Relaxed structures: Rb2TiCl4Br2

Films of Rb2TiCl4Br2 with (100) faces were cut to different thicknesses. Each has the bulk's composition, and bare surfaces. Indices refer to the conventional cell of the ordered crystal (I4/mmm). On the cubic axes of the simpler crystal in which Cl and Br aren't told apart, (100) is of the type {110}. The in-plane lattice was held at the bulk's, and all atoms relaxed.

Rb2TiCl4Br2 (I4/mmm), relaxed in HSE06:
{"group": "I4/mmm", "cell": {"a": 7.317, "c": 10.417}, "sites": [["Br", "4e", 0, 0, 0.2424], ["Cl", "8h", 0.2254, 0.2254, 0], ["Rb", "4d", 0, 0.5, 0.25], ["Ti", "2a", 0, 0, 0]]}

Rb2TiCl4Br2 (I4/mmm), relaxed in PBEsol:
{"group": "I4/mmm", "cell": {"a": 7.135, "c": 10.1}, "sites": [["Br", "4e", 0, 0, 0.249], ["Cl", "8h", 0.2309, 0.2309, 0], ["Rb", "4d", 0, 0.5, 0.25], ["Ti", "2a", 0, 0, 0]]}

Rb2TiCl4Br2 (I4/mmm), relaxed in r2SCAN+D3(BJ)-ATM:
{"group": "I4/mmm", "cell": {"a": 7.141, "c": 10.119}, "sites": [["Br", "4e", 0, 0, 0.2495], ["Cl", "8h", 0.232, 0.232, 0], ["Rb", "4d", 0, 0.5, 0.25], ["Ti", "2a", 0, 0, 0]]}

The (100) surface of Rb2TiCl4Br2 (I4/mmm), 3.6 Å film, relaxed in HSE06:
9
Lattice="10.4253 0 0 0 7.3199 0 0 0 16.2955" pbc="T T F"
Cl 5.213 1.997 6.5
Cl 5.213 5.323 6.5
Rb 3.128 0 8.148
Rb 7.297 0 8.148
Br 2.679 3.66 8.148
Ti 5.213 3.66 8.148
Br 7.746 3.66 8.148
Cl 5.213 1.997 9.796
Cl 5.213 5.323 9.796

The (100) surface of Rb2TiCl4Br2 (I4/mmm), 3.6 Å film, relaxed in PBEsol:
9
Lattice="10.1 0 0 0 7.1348 0 0 0 16.2955" pbc="T T F"
Cl 5.05 1.911 6.499
Cl 5.05 5.224 6.499
Rb 2.997 0 8.148
Rb 7.103 0 8.148
Br 2.527 3.567 8.148
Ti 5.05 3.567 8.148
Br 7.573 3.567 8.148
Cl 5.05 1.911 9.796
Cl 5.05 5.224 9.796

The (100) surface of Rb2TiCl4Br2 (I4/mmm), 3.6 Å film, relaxed in r2SCAN:
9
Lattice="10.2328 0 0 0 7.2161 0 0 0 16.2955" pbc="T T F"
Cl 5.116 1.941 6.492
Cl 5.116 5.275 6.492
Rb 3.02 0 8.148
Rb 7.213 0 8.148
Br 2.57 3.608 8.148
Ti 5.116 3.608 8.148
Br 7.663 3.608 8.148
Cl 5.116 1.941 9.804
Cl 5.116 5.275 9.804

The (100) surface of Rb2TiCl4Br2 (I4/mmm), 3.6 Å film, relaxed in r2SCAN+D3(BJ)-ATM:
9
Lattice="10.1187 0 0 0 7.1407 0 0 0 16.2955" pbc="T T F"
Cl 5.059 1.908 6.492
Cl 5.059 5.233 6.492
Rb 2.946 0 8.148
Rb 7.173 0 8.148
Br 2.509 3.57 8.148
Ti 5.059 3.57 8.148
Br 7.609 3.57 8.148
Cl 5.059 1.908 9.804
Cl 5.059 5.233 9.804

The (100) surface of Rb2TiCl4Br2 (I4/mmm), 7.1 Å film, relaxed in HSE06:
18
Lattice="10.4253 0 0 0 7.3199 0 0 0 19.8629" pbc="T T F"
Cl 5.213 1.947 6.526
Cl 5.213 5.372 6.526
Br 2.685 3.66 8.043
Ti 5.213 3.66 8.04
Br 7.74 3.66 8.043
Rb 2.868 0 8.36
Rb 7.557 0 8.36
Cl 5.213 2.055 9.819
Cl 5.213 5.265 9.819
Cl 0 1.605 10.044
Cl 0 5.715 10.044
Rb 2.345 3.66 11.503
Rb 8.081 3.66 11.503
Ti 0 0 11.823
Br 2.527 0 11.82
Br 7.898 0 11.82
Cl 0 1.713 13.337
Cl 0 5.607 13.337

The (100) surface of Rb2TiCl4Br2 (I4/mmm), 7.1 Å film, relaxed in PBEsol:
18
Lattice="10.1 0 0 0 7.1348 0 0 0 19.8629" pbc="T T F"
Cl 5.05 1.844 6.572
Cl 5.05 5.29 6.572
Br 2.534 3.567 8.063
Ti 5.05 3.567 8.072
Br 7.566 3.567 8.063
Rb 2.752 0 8.396
Rb 7.348 0 8.396
Cl 5.05 1.975 9.86
Cl 5.05 5.16 9.86
Cl 0 1.592 10.003
Cl 0 5.543 10.003
Rb 2.298 3.567 11.467
Rb 7.802 3.567 11.467
Ti 0 0 11.791
Br 2.516 0 11.8
Br 7.584 0 11.8
Cl 0 1.723 13.291
Cl 0 5.412 13.291

The (100) surface of Rb2TiCl4Br2 (I4/mmm), 7.1 Å film, relaxed in r2SCAN:
18
Lattice="10.2328 0 0 0 7.2161 0 0 0 19.8629" pbc="T T F"
Cl 5.116 1.881 6.526
Cl 5.116 5.335 6.526
Br 2.581 3.608 8.042
Ti 5.116 3.608 8.039
Br 7.652 3.608 8.042
Rb 2.778 0 8.364
Rb 7.455 0 8.364
Cl 5.116 1.999 9.834
Cl 5.116 5.217 9.834
Cl 0 1.609 10.029
Cl 0 5.607 10.029
Rb 2.338 3.608 11.499
Rb 7.894 3.608 11.499
Ti 0 0 11.824
Br 2.535 0 11.821
Br 7.697 0 11.821
Cl 0 1.727 13.337
Cl 0 5.489 13.337

The (100) surface of Rb2TiCl4Br2 (I4/mmm), 7.1 Å film, relaxed in r2SCAN+D3(BJ)-ATM:
18
Lattice="10.1187 0 0 0 7.1407 0 0 0 19.8629" pbc="T T F"
Cl 5.059 1.845 6.527
Cl 5.059 5.295 6.527
Br 2.526 3.57 8.041
Ti 5.059 3.57 8.039
Br 7.593 3.57 8.041
Rb 2.717 0 8.362
Rb 7.401 0 8.362
Cl 5.059 1.964 9.833
Cl 5.059 5.177 9.833
Cl 0 1.606 10.03
Cl 0 5.534 10.03
Rb 2.342 3.57 11.501
Rb 7.777 3.57 11.501
Ti 0 0 11.824
Br 2.534 0 11.822
Br 7.585 0 11.822
Cl 0 1.725 13.336
Cl 0 5.416 13.336

The (100) surface of Rb2TiCl4Br2 (I4/mmm), 10.7 Å film, relaxed in HSE06:
27
Lattice="10.4253 0 0 0 7.3199 0 0 0 23.4303" pbc="T T F"
Cl 5.213 1.961 6.432
Cl 5.213 5.358 6.432
Br 2.69 3.66 8.031
Ti 5.213 3.66 7.97
Br 7.736 3.66 8.031
Rb 2.904 0 8.248
Rb 7.521 0 8.248
Cl 5.213 2.035 9.725
Cl 5.213 5.285 9.725
Cl 0 1.64 10.06
Cl 0 5.68 10.06
Ti 0 0 11.715
Br 2.532 0 11.715
Br 7.893 0 11.715
Rb 2.689 3.66 11.715
Rb 7.736 3.66 11.715
Cl 0 1.64 13.37
Cl 0 5.68 13.37
Cl 5.213 2.035 13.706
Cl 5.213 5.285 13.706
Rb 2.904 0 15.182
Rb 7.521 0 15.182
Br 2.69 3.66 15.4
Br 7.736 3.66 15.4
Ti 5.213 3.66 15.461
Cl 5.213 1.961 16.999
Cl 5.213 5.358 16.999

The (100) surface of Rb2TiCl4Br2 (I4/mmm), 10.7 Å film, relaxed in PBEsol:
27
Lattice="10.1 0 0 0 7.1348 0 0 0 23.4303" pbc="T T F"
Cl 5.05 1.865 6.519
Cl 5.05 5.27 6.519
Br 2.537 3.567 8.109
Ti 5.05 3.567 8.051
Br 7.563 3.567 8.109
Rb 2.788 0 8.317
Rb 7.312 0 8.317
Cl 5.05 1.952 9.808
Cl 5.05 5.183 9.808
Cl 0 1.639 10.06
Cl 0 5.496 10.06
Ti 0 0 11.715
Br 2.519 0 11.715
Br 7.581 0 11.715
Rb 2.593 3.567 11.715
Rb 7.507 3.567 11.715
Cl 0 1.639 13.37
Cl 0 5.496 13.37
Cl 5.05 1.952 13.623
Cl 5.05 5.183 13.623
Rb 2.788 0 15.113
Rb 7.312 0 15.113
Br 2.537 3.567 15.322
Br 7.563 3.567 15.322
Ti 5.05 3.567 15.379
Cl 5.05 1.865 16.911
Cl 5.05 5.27 16.911

The (100) surface of Rb2TiCl4Br2 (I4/mmm), 10.7 Å film, relaxed in r2SCAN:
27
Lattice="10.2328 0 0 0 7.2161 0 0 0 23.4303" pbc="T T F"
Cl 5.116 1.899 6.465
Cl 5.116 5.317 6.465
Ti 5.116 3.608 8.009
Br 2.583 3.608 8.065
Br 7.65 3.608 8.065
Rb 2.814 0 8.266
Rb 7.419 0 8.266
Cl 5.116 1.979 9.773
Cl 5.116 5.237 9.773
Cl 0 1.651 10.051
Cl 0 5.565 10.051
Ti 0 0 11.715
Br 2.535 0 11.715
Br 7.698 0 11.715
Rb 2.624 3.608 11.715
Rb 7.609 3.608 11.715
Cl 0 1.651 13.379
Cl 0 5.565 13.379
Cl 5.116 1.979 13.657
Cl 5.116 5.237 13.657
Rb 2.814 0 15.164
Rb 7.419 0 15.164
Br 2.583 3.608 15.365
Ti 5.116 3.608 15.421
Br 7.65 3.608 15.365
Cl 5.116 1.899 16.965
Cl 5.116 5.317 16.965

The (100) surface of Rb2TiCl4Br2 (I4/mmm), 10.7 Å film, relaxed in r2SCAN+D3(BJ)-ATM:
27
Lattice="10.1187 0 0 0 7.1407 0 0 0 23.4303" pbc="T T F"
Cl 5.059 1.864 6.489
Cl 5.059 5.277 6.489
Ti 5.059 3.57 8.034
Br 2.528 3.57 8.086
Br 7.591 3.57 8.086
Rb 2.753 0 8.277
Rb 7.366 0 8.277
Cl 5.059 1.945 9.795
Cl 5.059 5.196 9.795
Cl 0 1.65 10.053
Cl 0 5.491 10.053
Ti 0 0 11.715
Br 2.528 0 11.715
Br 7.591 0 11.715
Rb 2.59 3.57 11.715
Rb 7.529 3.57 11.715
Cl 0 1.65 13.378
Cl 0 5.491 13.378
Cl 5.059 1.945 13.636
Cl 5.059 5.196 13.636
Rb 2.753 0 15.153
Rb 7.366 0 15.153
Br 2.528 3.57 15.345
Br 7.591 3.57 15.345
Ti 5.059 3.57 15.396
Cl 5.059 1.864 16.942
Cl 5.059 5.277 16.942

The (100) surface of Rb2TiCl4Br2 (I4/mmm), 14.3 Å film, relaxed in HSE06:
36
Lattice="10.4253 0 0 0 7.3199 0 0 0 26.9978" pbc="T T F"
Cl 5.213 1.959 6.407
Cl 5.213 5.361 6.407
Ti 5.213 3.66 7.939
Br 2.69 3.66 7.994
Br 7.735 3.66 7.994
Rb 2.897 0 8.229
Rb 7.529 0 8.229
Cl 5.213 2.038 9.7
Cl 5.213 5.282 9.7
Cl 0 1.629 9.979
Cl 0 5.691 9.979
Rb 2.642 3.66 11.627
Rb 7.783 3.66 11.627
Ti 0 0 11.655
Br 2.528 0 11.7
Br 7.897 0 11.7
Cl 0 1.662 13.281
Cl 0 5.658 13.281
Cl 5.213 1.998 13.716
Cl 5.213 5.322 13.716
Br 2.685 3.66 15.298
Ti 5.213 3.66 15.343
Br 7.741 3.66 15.298
Rb 2.571 0 15.371
Rb 7.855 0 15.371
Cl 5.213 2.031 17.018
Cl 5.213 5.289 17.018
Cl 0 1.622 17.298
Cl 0 5.698 17.298
Rb 2.316 3.66 18.769
Rb 8.109 3.66 18.769
Br 2.523 0 19.004
Br 7.903 0 19.004
Ti 0 0 19.059
Cl 0 1.701 20.591
Cl 0 5.619 20.591

The (100) surface of Rb2TiCl4Br2 (I4/mmm), 14.3 Å film, relaxed in PBEsol:
36
Lattice="10.1 0 0 0 7.1348 0 0 0 26.9978" pbc="T T F"
Cl 5.05 1.86 6.533
Cl 5.05 5.274 6.533
Br 2.537 3.567 8.104
Ti 5.05 3.567 8.056
Br 7.563 3.567 8.104
Rb 2.779 0 8.344
Rb 7.321 0 8.344
Cl 5.05 1.956 9.821
Cl 5.05 5.179 9.821
Cl 0 1.624 10.024
Cl 0 5.511 10.024
Ti 0 0 11.706
Rb 2.551 3.567 11.663
Rb 7.549 3.567 11.663
Br 2.517 0 11.754
Br 7.583 0 11.754
Cl 0 1.664 13.324
Cl 0 5.47 13.324
Cl 5.05 1.903 13.673
Cl 5.05 5.232 13.673
Br 2.533 3.567 15.244
Br 7.567 3.567 15.244
Rb 2.499 0 15.334
Rb 7.601 0 15.334
Ti 5.05 3.567 15.291
Cl 5.05 1.943 16.974
Cl 5.05 5.191 16.974
Cl 0 1.611 17.177
Cl 0 5.523 17.177
Rb 2.271 3.567 18.654
Rb 7.829 3.567 18.654
Ti 0 0 18.942
Br 2.513 0 18.894
Br 7.587 0 18.894
Cl 0 1.707 20.465
Cl 0 5.428 20.465

The (100) surface of Rb2TiCl4Br2 (I4/mmm), 14.3 Å film, relaxed in r2SCAN:
36
Lattice="10.2328 0 0 0 7.2161 0 0 0 26.9978" pbc="T T F"
Cl 5.116 1.895 6.456
Cl 5.116 5.321 6.456
Br 2.584 3.608 8.041
Ti 5.116 3.608 7.992
Br 7.649 3.608 8.041
Rb 2.805 0 8.274
Rb 7.428 0 8.274
Cl 5.116 1.982 9.764
Cl 5.116 5.234 9.764
Cl 0 1.639 10.007
Cl 0 5.577 10.007
Rb 2.585 3.608 11.644
Rb 7.648 3.608 11.644
Ti 0 0 11.696
Br 2.533 0 11.734
Br 7.7 0 11.734
Cl 0 1.671 13.327
Cl 0 5.545 13.327
Cl 5.116 1.937 13.671
Cl 5.116 5.279 13.671
Br 2.583 3.608 15.264
Ti 5.116 3.608 15.302
Br 7.649 3.608 15.264
Rb 2.531 0 15.353
Rb 7.701 0 15.353
Cl 5.116 1.969 16.991
Cl 5.116 5.247 16.991
Cl 0 1.626 17.234
Cl 0 5.59 17.234
Rb 2.312 3.608 18.724
Rb 7.921 3.608 18.724
Ti 0 0 19.006
Br 2.533 0 18.957
Br 7.7 0 18.957
Cl 0 1.713 20.541
Cl 0 5.503 20.541

The (100) surface of Rb2TiCl4Br2 (I4/mmm), 14.3 Å film, relaxed in r2SCAN+D3(BJ)-ATM:
36
Lattice="10.1187 0 0 0 7.1407 0 0 0 26.9978" pbc="T T F"
Cl 5.059 1.86 6.493
Cl 5.059 5.281 6.493
Ti 5.059 3.57 8.029
Br 2.528 3.57 8.074
Br 7.591 3.57 8.074
Rb 2.743 0 8.302
Rb 7.375 0 8.302
Cl 5.059 1.948 9.8
Cl 5.059 5.193 9.8
Cl 0 1.637 10.03
Cl 0 5.503 10.03
Ti 0 0 11.72
Rb 2.554 3.57 11.657
Rb 7.565 3.57 11.657
Br 2.526 0 11.754
Br 7.593 0 11.754
Cl 0 1.67 13.347
Cl 0 5.471 13.347
Cl 5.059 1.9 13.65
Cl 5.059 5.24 13.65
Br 2.533 3.57 15.244
Br 7.586 3.57 15.244
Rb 2.505 0 15.34
Rb 7.614 0 15.34
Ti 5.059 3.57 15.277
Cl 5.059 1.933 16.968
Cl 5.059 5.208 16.968
Cl 0 1.622 17.198
Cl 0 5.518 17.198
Rb 2.316 3.57 18.696
Rb 7.803 3.57 18.696
Br 2.531 0 18.923
Br 7.587 0 18.923
Ti 0 0 18.968
Cl 0 1.711 20.504
Cl 0 5.43 20.504
